Relaxed point defects in Ba3Pd8 (P-4m2)

Each is one defect in a periodic cell, named by the atoms that it adds and removes. Nearby atoms may have rearranged, and its site needn't be the most stable one. Unless it was free, the lattice is the bulk crystal's, which may come from another functional.

One interstitial H atom (Ba3HPd8), relaxed in r2SCAN with the lattice free:
12
Lattice="5.5757 0 0 5.5757 5.5757 0 11.1514 0 8.1201" pbc="T T T"
H 2.9 2.774 0.036
Pd 8.476 1.341 1.162
Pd 8.476 4.208 1.162
Ba 5.688 2.774 1.734
Pd 9.876 5.562 3.124
Pd 12.652 5.562 3.124
Ba 8.476 2.774 4.096
Pd 11.264 1.375 5.068
Pd 11.264 4.174 5.068
Ba 19.628 5.562 6.458
Pd 12.619 2.774 7.03
Pd 15.485 2.774 7.03
